Relaxed structures from a DFT study of CpH adsorbed on Al/Ir-terminated IrAl(110)

They can include metastable forms and reference structures, such as a clean host or a free molecule. Learned potentials proposed many of the starting structures, and made any amorphous part.

A slab (Al32C5H6Ir32), relaxed in rev-vdW-DF2 with the first 32 atoms held:
75
Lattice="10.4141 0 0 -3.4714 9.8185 0 0 0 22.5" pbc="T T F"
Ir 0.868 1.227 6
Al 3.471 1.227 6
Ir 6.075 1.227 6
Al 8.678 1.227 6
Al 0 3.682 6
Ir 2.603 3.682 6
Al 5.207 3.682 6
Ir 7.81 3.682 6
Ir -0.868 6.136 6
Al 1.736 6.136 6
Ir 4.339 6.136 6
Al 6.943 6.136 6
Al -1.736 8.591 6
Ir 0.868 8.591 6
Al 3.471 8.591 6
Ir 6.075 8.591 6
Al 0 0 8.126
Ir 2.603 0 8.126
Al 5.207 0 8.126
Ir 7.81 0 8.126
Ir -0.868 2.455 8.126
Al 1.736 2.455 8.126
Ir 4.339 2.455 8.126
Al 6.943 2.455 8.126
Al -1.736 4.909 8.126
Ir 0.868 4.909 8.126
Al 3.471 4.909 8.126
Ir 6.075 4.909 8.126
Ir -2.603 7.364 8.126
Al 0 7.364 8.126
Ir 2.603 7.364 8.126
Al 5.207 7.364 8.126
Ir 6.082 1.222 10.196
Ir 0.826 1.251 10.223
Ir 7.842 3.647 10.222
Ir 2.567 3.714 10.224
Al 5.206 3.68 10.249
Ir -0.825 6.118 10.221
Ir 4.333 6.143 10.193
Al -1.735 8.593 10.249
Ir 0.875 8.586 10.196
Ir 6.067 8.595 10.193
Al 3.478 1.222 10.277
Al 8.671 1.214 10.321
Al -0.001 3.683 10.305
Al 1.745 6.148 10.322
Al 6.938 6.14 10.272
Al 3.47 8.592 10.259
Ir 4.356 2.485 12.268
Ir 6.06 4.88 12.261
Ir -2.581 7.387 12.261
Ir 2.64 7.415 12.301
Ir -0.89 9.792 12.268
Ir 4.304 9.767 12.301
Al 1.814 2.399 12.374
Al 8.607 4.959 12.371
Al 5.173 0.024 12.549
Al 6.931 2.423 12.483
Ir -0.845 2.502 12.462
Ir 0.825 4.872 12.463
Al 3.489 4.952 12.461
Al 5.242 7.339 12.547
Al 0.025 7.386 12.483
Al 6.909 9.786 12.46
C 0.216 2.607 14.411
C 1.081 3.848 14.412
C 9.254 3.02 14.583
C 0.216 4.995 14.582
H 8.391 5.086 14.687
H 0.605 1.675 14.831
H 2.087 3.805 14.838
C -1.153 4.482 15.015
H 8.545 2.344 15.064
H 0.602 5.897 15.062
H -1.195 4.512 16.122

A slab (Al32C5H6Ir32), relaxed in rev-vdW-DF2 with the first 32 atoms held:
75
Lattice="10.4141 0 0 -3.4714 9.8185 0 0 0 22.5" pbc="T T F"
Ir 0.868 1.227 6
Al 3.471 1.227 6
Ir 6.075 1.227 6
Al 8.678 1.227 6
Al 0 3.682 6
Ir 2.603 3.682 6
Al 5.207 3.682 6
Ir 7.81 3.682 6
Ir -0.868 6.136 6
Al 1.736 6.136 6
Ir 4.339 6.136 6
Al 6.943 6.136 6
Al -1.736 8.591 6
Ir 0.868 8.591 6
Al 3.471 8.591 6
Ir 6.075 8.591 6
Al 0 0 8.126
Ir 2.603 0 8.126
Al 5.207 0 8.126
Ir 7.81 0 8.126
Ir -0.868 2.455 8.126
Al 1.736 2.455 8.126
Ir 4.339 2.455 8.126
Al 6.943 2.455 8.126
Al -1.736 4.909 8.126
Ir 0.868 4.909 8.126
Al 3.471 4.909 8.126
Ir 6.075 4.909 8.126
Ir -2.603 7.364 8.126
Al 0 7.364 8.126
Ir 2.603 7.364 8.126
Al 5.207 7.364 8.126
Ir 0.868 1.232 10.196
Ir 6.114 1.195 10.228
Ir 2.606 3.679 10.193
Ir 7.811 3.68 10.195
Ir -0.873 6.137 10.191
Ir 4.338 6.138 10.198
Ir 0.869 8.589 10.196
Ir 6.034 8.621 10.232
Al 3.475 1.228 10.273
Al 8.679 1.232 10.312
Al 0.006 3.692 10.261
Al 5.206 3.678 10.27
Al 1.727 6.123 10.257
Al 6.939 6.14 10.271
Al -1.738 8.592 10.271
Al 3.474 8.585 10.318
Ir 2.606 0 12.282
Ir 4.35 2.45 12.271
Ir -0.838 2.509 12.274
Ir 0.864 4.91 12.281
Ir 6.068 4.91 12.277
Ir 2.56 7.303 12.267
Ir 7.795 7.369 12.267
Al 0.035 0.017 12.424
Al 6.95 2.494 12.443
Al 1.714 9.813 12.446
Al 1.761 2.469 12.54
Al -1.736 4.939 12.536
Al 3.466 4.876 12.538
Al -0.037 7.349 12.524
Al 5.186 7.316 12.507
Ir 4.341 9.813 12.502
C 5.153 9.726 14.616
C 7.196 0.103 14.651
H 9.314 0.74 14.78
H 2.293 8.2 14.819
H 6.783 1.08 14.912
H 6.447 7.966 15.246
C 5.443 8.386 15.17
C 3.122 8.7 15.355
C 4.296 7.791 15.566
H 4.209 6.78 15.966
H 2.703 9.02 16.329
